Relaxed structures from a DFT study of an N vacancy near the interface of Al2O3 on Al0.25Ga0.75N(0001)

They can include metastable forms and reference structures, such as a clean host or a free molecule. Learned potentials proposed many of the starting structures, and made any amorphous part.

A periodic cell (Al142Ga112H8N149O158, charge -1), relaxed in HSE06:
569
Lattice="11.037 11.47 0 -11.92 11.47 0 -0.3357 -0.4538 23.5157" pbc="T T T"
N 0.822 10.1 0.047
N -8.429 12.362 0.026
N 5.146 14.665 0.032
N 2.528 4.013 0.132
N -0.519 4.807 0.13
N -3.626 5.508 0.074
N -6.342 14.652 0.051
N 2.094 15.47 0.116
N -0.964 16.251 0.131
N -4.072 16.96 0.075
N 0.362 21.562 0.07
N 0.361 1.69 0.212
N 4.715 6.292 0.208
N -4.556 8.6 0.195
N 6.936 8.588 0.177
N 3.978 9.317 0.212
N -0.078 13.136 0.223
N -3.188 13.865 0.169
N 8.292 13.878 0.157
N 4.272 17.766 0.212
N 1.734 7.101 0.295
N -1.422 7.86 0.339
N -7.532 9.333 0.262
N -2.344 10.924 0.348
N 9.121 10.922 0.327
N -5.38 11.636 0.332
N 6.108 11.64 0.303
N 1.296 18.549 0.289
N -1.872 19.306 0.33
Ga 2.608 10.636 0.693
Al -6.744 12.931 0.739
Al 4.746 12.938 0.709
Ga 1.748 13.643 0.719
Ga -9.735 13.662 0.738
Ga -4.567 15.184 0.699
Ga 6.916 15.202 0.691
Ga -0.996 3.019 0.763
Ga 1.227 5.282 0.829
Ga -1.898 6.019 0.822
Ga -4.937 6.771 0.79
Al 3.489 7.583 0.845
Al 5.679 9.838 0.843
Ga -8.912 10.63 0.768
Ga -1.43 14.456 0.779
Ga -7.598 15.94 0.778
Ga 3.881 15.937 0.77
Ga 0.786 16.718 0.815
Ga -2.343 17.46 0.818
Ga -5.377 18.234 0.783
Ga -0.96 22.815 0.812
Ga 0.37 8.393 0.897
Ga -2.806 9.098 0.914
Ga 8.675 9.09 0.899
Al -5.812 9.839 0.873
Ga -0.489 11.317 0.862
Al -3.626 12.184 0.9
Al 7.851 12.195 0.879
Al 3.046 19.046 0.856
Ga -0.082 19.821 0.859
N 2.679 10.712 2.588
N -0.959 2.986 2.714
N 4.312 4.498 2.735
N -4.964 6.802 2.743
N 6.523 6.798 2.738
N 3.396 7.572 2.732
N 5.699 9.895 2.726
N -8.933 10.677 2.728
N -6.755 12.868 2.681
N 4.763 12.891 2.651
N 1.712 13.635 2.694
N -9.77 13.658 2.712
N -1.394 14.41 2.732
N -4.523 15.19 2.697
N 6.965 15.211 2.687
N 3.869 15.962 2.729
N 2.95 19.032 2.742
N 1.238 5.34 2.784
N -1.865 6.031 2.771
N 0.398 8.367 2.827
N -2.767 9.091 2.823
N 8.739 9.086 2.814
N -5.829 9.893 2.757
N -0.488 11.321 2.8
N 10.951 11.378 2.754
N -3.679 12.146 2.772
N 7.815 12.162 2.756
N 0.795 16.766 2.766
N -2.305 17.47 2.773
N -0.047 19.776 2.799
Ga 3.894 9.384 3.309
Al -5.422 11.654 3.348
Al 6.073 11.66 3.322
Al -8.485 12.412 3.344
Al 3.032 12.412 3.293
Ga -6.288 14.669 3.328
Ga 5.206 14.675 3.317
Ga 2.103 15.43 3.347
Ga 0.362 1.708 3.359
Ga 2.539 4.003 3.357
Ga -0.53 4.769 3.392
Ga -3.643 5.516 3.365
Ga 4.743 6.298 3.354
Al 1.662 7.108 3.413
Ga -1.398 7.833 3.4
Ga -4.531 8.582 3.417
Ga 6.964 8.579 3.4
Ga -7.619 9.369 3.354
Ga -2.297 10.88 3.414
Ga 9.167 10.89 3.391
Ga -0.065 13.108 3.397
Ga -3.185 13.933 3.366
Ga 8.296 13.957 3.354
Ga -0.97 16.191 3.391
Ga -4.092 16.968 3.361
Ga 4.305 17.752 3.357
Al 1.236 18.507 3.38
Ga -1.848 19.265 3.385
Ga 0.363 21.587 3.401
Ga 1.019 10.171 3.563
N -5.439 11.653 5.248
N 6.093 11.653 5.226
N 2.997 12.396 5.217
N 0.303 1.727 5.317
N -2.697 2.48 5.315
N 2.518 4.018 5.31
N -3.692 5.535 5.318
N -6.707 6.302 5.315
N 4.774 6.328 5.312
N 1.588 7.153 5.316
N -1.527 7.808 5.337
N -7.664 9.386 5.305
N 3.895 9.382 5.265
N -10.664 10.123 5.347
N 9.175 10.834 5.345
N -8.54 12.381 5.261
N -3.152 13.937 5.326
N -6.292 14.692 5.287
N 5.203 14.688 5.276
N 2.082 15.419 5.3
N -4.119 17.01 5.315
N 1.211 18.491 5.279
N -1.884 19.289 5.337
N -0.562 4.716 5.351
N -4.537 8.552 5.367
N 7.003 8.556 5.352
N -2.406 10.827 5.351
N -0.14 13.051 5.358
N -0.997 16.129 5.351
Al 2.541 10.622 5.728
Ga 2.08 2.22 5.946
Al -0.979 2.968 5.949
Ga -4.073 3.731 5.918
Ga 4.304 4.523 5.891
Ga -1.898 6.021 5.928
Al -4.972 6.794 5.914
Al 6.518 6.808 5.904
Ga -8.064 7.576 5.917
Ga 3.392 7.611 5.903
Al -2.791 9.075 5.941
Al 8.739 9.076 5.927
Ga -5.871 9.87 5.918
Ga 5.651 9.871 5.9
Al -8.943 10.638 5.926
Ga -3.669 12.148 5.933
Ga 7.848 12.152 5.917
Ga -6.768 12.908 5.904
Ga 4.743 12.9 5.887
Ga 1.632 13.614 5.935
Ga -4.513 15.199 5.92
Ga 3.859 15.959 5.886
Ga -2.318 17.469 5.919
Ga -0.099 19.789 5.937
Ga -0.093 -0.078 5.962
Ga 1.194 5.33 5.955
Ga 0.171 8.55 6.019
Ga -0.571 11.113 6.046
Al -1.41 14.354 5.954
Ga 0.771 16.701 5.95
N 2.507 10.588 7.708
N 4.259 4.501 7.835
N -4.965 6.799 7.805
N 6.524 6.808 7.794
N -2.756 9.093 7.847
N 8.746 9.097 7.826
N 5.573 9.879 7.849
N -8.926 10.609 7.828
N 4.704 12.905 7.842
N 3.814 15.957 7.83
N -0.065 -0.05 7.921
N 2.045 2.233 7.926
N -0.99 2.906 7.862
N -4.056 3.692 7.874
N 1.237 5.228 7.933
N -1.884 6.003 7.876
N -8.06 7.619 7.872
N 3.417 7.622 7.862
N -5.915 9.876 7.868
N -3.664 12.176 7.898
N 7.837 12.174 7.879
N -6.779 12.92 7.858
N 1.6 13.688 7.919
N -1.436 14.369 7.867
N -4.495 15.17 7.875
N 0.799 16.688 7.929
N -2.31 17.477 7.862
N -0.102 19.783 7.888
N 0.317 8.288 7.97
N -0.544 11.426 8.011
Ga -6.738 6.289 8.414
Ga 4.744 6.307 8.405
Ga -4.542 8.613 8.445
Ga 6.947 8.62 8.428
Al 3.822 9.388 8.417
Ga -6.307 14.71 8.438
Ga 5.168 14.695 8.432
Al 0.319 1.692 8.542
Al -2.739 2.447 8.457
Al 2.559 3.976 8.475
Ga -0.583 4.722 8.507
Ga -3.657 5.515 8.472
Ga 1.665 7.052 8.511
Ga -1.454 7.783 8.532
Al -7.639 9.376 8.47
Ga -10.681 10.093 8.534
Ga 0.775 10.088 8.536
Ga -2.321 10.883 8.532
Ga 9.186 10.885 8.495
Ga -5.441 11.663 8.505
Ga 6.05 11.66 8.488
Ga -8.54 12.395 8.509
Ga 2.927 12.361 8.458
Al -3.185 13.915 8.464
Al 2.118 15.426 8.473
Ga -1.025 16.179 8.499
Ga -4.09 16.993 8.462
Ga 1.226 18.515 8.505
Ga -1.872 19.259 8.499
Al -0.129 13.156 8.551
N -2.711 2.468 10.342
N -6.724 6.273 10.337
N 4.76 6.283 10.329
N 3.835 9.425 10.331
N -3.157 13.942 10.349
N 2.642 3.98 10.39
N -3.684 5.531 10.424
N -4.563 8.693 10.383
N 6.927 8.702 10.364
N -7.641 9.411 10.369
N 9.207 10.883 10.444
N 2.914 12.35 10.448
N -6.328 14.743 10.378
N 5.149 14.735 10.371
N 2.2 15.444 10.388
N -4.119 17.01 10.413
N -1.869 19.229 10.449
N 0.294 1.681 10.496
N -0.614 4.698 10.482
N 1.689 7.025 10.495
N -1.444 7.755 10.479
N -10.639 10.041 10.502
N 0.841 10.044 10.512
N -2.295 10.882 10.483
N -5.479 11.675 10.469
N 6.012 11.677 10.451
N -8.566 12.361 10.481
N -0.149 13.158 10.51
N -1.056 16.168 10.475
N 1.241 18.493 10.482
Ga -4.087 3.709 10.912
Ga 1.225 5.2 10.891
Ga 6.494 6.871 10.95
Ga -4.527 15.19 10.915
Ga 0.782 16.662 10.886
Al -1.03 2.932 11.041
Al 4.372 4.566 10.981
Ga -4.99 6.861 10.964
Ga -7.995 7.593 10.971
Ga 3.487 7.607 10.955
Ga -2.755 9.104 11.019
Ga 8.737 9.107 10.992
Al -5.903 9.907 10.99
Al 5.575 9.911 10.965
Ga -6.81 12.986 11.025
Ga 4.665 12.976 11.005
Al -1.474 14.403 11.044
Al 3.93 16.025 10.984
Ga 2.075 2.232 11.063
Ga 0.328 8.253 11.138
Al -8.937 10.601 11.11
Al 2.54 10.601 11.101
Ga -3.663 12.164 11.069
Ga 7.829 12.156 11.051
Ga 1.636 13.69 11.052
Ga -0.112 19.721 11.14
Ga -1.956 6.005 11.18
Ga -11.988 11.285 11.18
Ga -0.515 11.286 11.179
Ga -2.391 17.48 11.166
H -3.657 12.222 12.608
H 7.862 12.179 12.591
O 1.15 4.985 12.722
O -4.883 7.343 12.731
O 6.603 7.355 12.715
O -6.157 9.906 12.732
O 5.318 9.912 12.71
O 6.888 14.831 12.747
O 0.704 16.452 12.719
O -7.603 7.479 12.774
O 3.882 7.491 12.76
O -2.422 8.956 12.84
O -7.184 13.489 12.847
O 4.291 13.482 12.835
O -4.592 14.85 12.751
O -7.195 16.231 12.751
O 4.287 16.224 12.752
O -2.849 20.431 12.816
O -1.078 2.974 12.869
O -8.894 10.785 12.908
O 2.587 10.793 12.9
O -1.522 14.446 12.872
O 1.874 2.424 12.991
O -2.484 6.104 13.017
O -0.251 10.724 12.994
O 1.438 13.889 12.985
O -2.918 17.585 13.005
O -0.208 19.341 13.045
O -0.685 22.196 12.989
O 0.227 7.872 13.051
Al -3.76 19.12 13.549
Al -3.325 7.638 13.566
Al 5.246 14.842 13.622
Al -6.233 14.853 13.626
Al -2.727 2.85 13.748
Al 0.508 3.558 13.666
Al -6.159 8.295 13.697
Al 5.325 8.302 13.681
Al 0.072 15.015 13.657
Al 3.993 6.053 13.784
Al 0.832 6.37 13.781
Al -7.321 10.738 13.839
Al 4.161 10.742 13.827
Al -3.172 14.32 13.75
Al 3.553 17.508 13.796
Al 0.392 17.836 13.781
Al -0.906 9.19 13.944
Al -1.344 20.661 13.94
Al -8.595 13.626 13.983
Al 2.885 13.62 13.977
Al -10.339 11.147 14.186
Al 1.136 11.147 14.183
O -0.366 5.352 14.599
O 2.412 6.174 14.639
O -3.221 12.749 14.629
O 8.256 12.748 14.618
O -0.811 16.839 14.604
O 1.968 17.635 14.645
O 6.971 8.565 14.746
Al -2.145 5.703 14.801
O -4.513 8.559 14.76
O -6.367 11.866 14.82
O 5.112 11.87 14.811
O -7.764 14.985 14.848
O 3.715 14.98 14.846
Al -2.59 17.179 14.793
O -6.377 6.777 14.918
O 5.107 6.785 14.902
O -7.236 9.307 14.871
O 4.251 9.311 14.859
O -1.884 7.598 14.994
O -8.807 12.147 14.991
O 2.67 12.148 14.991
O -2.896 15.429 15.048
O -2.33 19.077 14.987
O 0.449 0.796 15.066
O -2.454 3.953 15.051
O 0.752 9.646 15.123
O -1.994 10.192 15.122
O 9.486 10.196 15.11
O 0.007 12.269 15.064
O -5.22 14.377 15.08
O 6.257 14.378 15.08
O 0.31 21.114 15.123
Al -1.744 11.914 15.26
Al 9.734 11.917 15.256
O 0.844 3.348 15.399
Al -4.866 12.551 15.436
Al 6.612 12.551 15.43
O 0.397 14.821 15.393
O -3.955 5.851 15.535
O -4.399 17.321 15.534
Al -3.464 9.537 15.841
Al 8.018 9.539 15.831
Al -4.967 7.237 16.01
Al 6.512 7.241 15.998
Al -3.973 4.136 16.182
Al -4.414 15.606 16.181
Al -0.114 4.739 16.328
Al -0.559 16.212 16.325
Al 2.363 6.345 16.412
O -4.2 11.005 16.408
O 7.284 11.008 16.399
Al -7.394 12.22 16.357
Al 4.082 12.221 16.353
Al 1.92 17.813 16.417
Al 4.035 9.025 16.548
Al 0.556 1.927 16.558
Al -7.446 9.027 16.561
Al 0.113 13.399 16.556
Al -7.562 15.323 16.588
Al 3.919 15.323 16.588
O -8.961 8.096 16.73
O 2.519 8.097 16.723
O -1.163 1.286 16.776
O -1.726 5.688 16.818
Al 0.992 9.106 16.769
O -1.603 12.753 16.779
O -2.173 17.164 16.82
Al 0.551 20.575 16.772
O 0.749 6.138 16.863
Al -1.83 7.47 16.912
O 0.308 17.602 16.876
Al -2.276 18.943 16.91
O -3.489 8.169 16.981
O -5.756 12.801 17.036
O 5.722 12.798 17.031
O -3.932 19.646 16.976
O -8.095 13.728 17.141
O 3.387 13.73 17.143
O -6.164 7.948 17.227
O 5.312 7.941 17.215
O -5.984 15.874 17.233
O 5.497 15.884 17.229
O 3.274 5.109 17.28
O -0.668 8.774 17.302
O -7.518 10.659 17.303
O 3.962 10.655 17.293
O 2.839 16.582 17.284
O -1.11 20.245 17.302
O -0.641 14.881 17.549
O -0.199 3.41 17.554
O -2.981 3.702 17.669
O -3.421 15.171 17.664
Al 6.736 11.75 17.923
Al -4.745 11.751 17.931
Al -1.86 2.385 17.953
O -10.408 12.791 17.997
O 1.068 12.796 17.994
Al -2.3 13.854 17.952
O -9.912 9.802 18.362
O 1.57 9.804 18.355
Al -2.391 5.245 18.56
O 8.056 12.57 18.645
Al -2.835 16.712 18.558
O -3.424 12.574 18.65
Al -8.645 13.705 18.822
Al 2.848 13.716 18.83
O -1.75 7.112 18.859
Al 5.072 7.577 18.941
O -2.191 18.588 18.864
Al -6.406 7.593 18.951
Al -1.197 9.211 18.977
Al -1.634 20.676 18.979
O -5.572 10.712 19.097
O 5.912 10.699 19.078
Al -10.394 11.384 19.103
Al 1.083 11.386 19.094
Al -6.027 16.008 19.055
Al 5.458 16.027 19.051
O 2.109 3.591 19.212
Al 2.928 5.22 19.243
O -2.794 10.021 19.214
O 8.691 10.017 19.215
Al -7.391 10.572 19.221
Al 4.091 10.565 19.206
O -0.631 10.924 19.182
O 1.672 15.067 19.211
Al 2.493 16.695 19.243
O -1.07 22.392 19.19
Al 0.279 3.368 19.34
O -6.823 5.928 19.296
O 4.653 5.912 19.291
O -7.736 8.736 19.265
O 3.746 8.725 19.255
Al -0.159 14.837 19.333
O 1.687 6.561 19.354
O 1.249 18.035 19.359
O -0.92 2.064 19.483
O -0.828 4.846 19.491
Al 1.944 8.366 19.519
O -8.522 11.995 19.474
O 2.969 11.998 19.461
O -1.359 13.535 19.481
O -7.127 14.656 19.538
O 4.361 14.677 19.529
O -1.271 16.315 19.485
Al 1.505 19.837 19.53
O -3.942 5.126 19.577
Al -2.069 11.864 19.57
Al 9.408 11.861 19.568
O -4.387 16.579 19.577
Al -0.184 6.575 19.695
Al -4.364 9.616 19.744
Al 7.115 9.598 19.72
Al -0.623 18.039 19.693
O -4.987 8.028 19.821
O 6.502 8.008 19.796
O 0.12 8.426 19.949
O -0.32 19.894 19.959
O -10.334 11.122 21.024
O 1.153 11.125 21.002
O 0.548 3.535 21.222
O 3.049 5.037 21.173
O -7.498 10.532 21.197
O 3.991 10.525 21.166
O -5.202 13.475 21.239
O 6.28 13.487 21.222
O 0.11 15.005 21.215
O 2.61 16.516 21.173
O -9.43 8.588 21.349
O 2.053 8.589 21.331
O -2.626 11.998 21.297
O 8.845 11.995 21.292
O -8.519 13.674 21.436
O 2.969 13.688 21.397
Al -6.694 14.324 21.433
Al 4.792 14.34 21.426
O -6.127 16.145 21.426
O 5.356 16.165 21.425
O -2.538 3.775 21.483
Al -3.883 5.056 21.524
O -0.666 6.289 21.458
O -4.232 9.682 21.511
O 7.239 9.665 21.49
Al 2.753 11.854 21.523
O -2.981 15.231 21.484
Al -4.328 16.505 21.521
O -1.105 17.746 21.459
O -3.455 6.853 21.613
O 4.834 7.542 21.575
O -6.656 7.564 21.605
O -1.451 9.2 21.62
Al 0.482 9.524 21.628
Al -8.741 11.846 21.56
O -3.897 18.301 21.603
O -1.897 20.659 21.627
Al 0.034 20.987 21.636
Al -0.882 4.471 21.733
Al 1.803 15.031 21.749
Al -1.324 15.925 21.733
Al 2.239 3.561 21.765
Al -4.851 7.999 21.77
Al 6.631 7.98 21.75
Al -3.585 13.505 21.791
Al 7.894 13.516 21.779
Al 4.47 5.807 21.859
Al -7.81 8.924 21.912
Al 3.683 8.911 21.873
Al 4.028 17.289 21.863
Al -1.842 7.467 22.031
Al -2.717 10.398 22.046
Al 8.746 10.389 22.024
Al -2.29 18.919 22.02
H 0.019 1.217 22.708
H -0.435 12.639 22.72
H 1.348 6.678 22.793
H -5.684 11.163 22.824
H 5.804 11.167 22.796
H 0.93 18.117 22.786
N 2.735 11.928 23.483
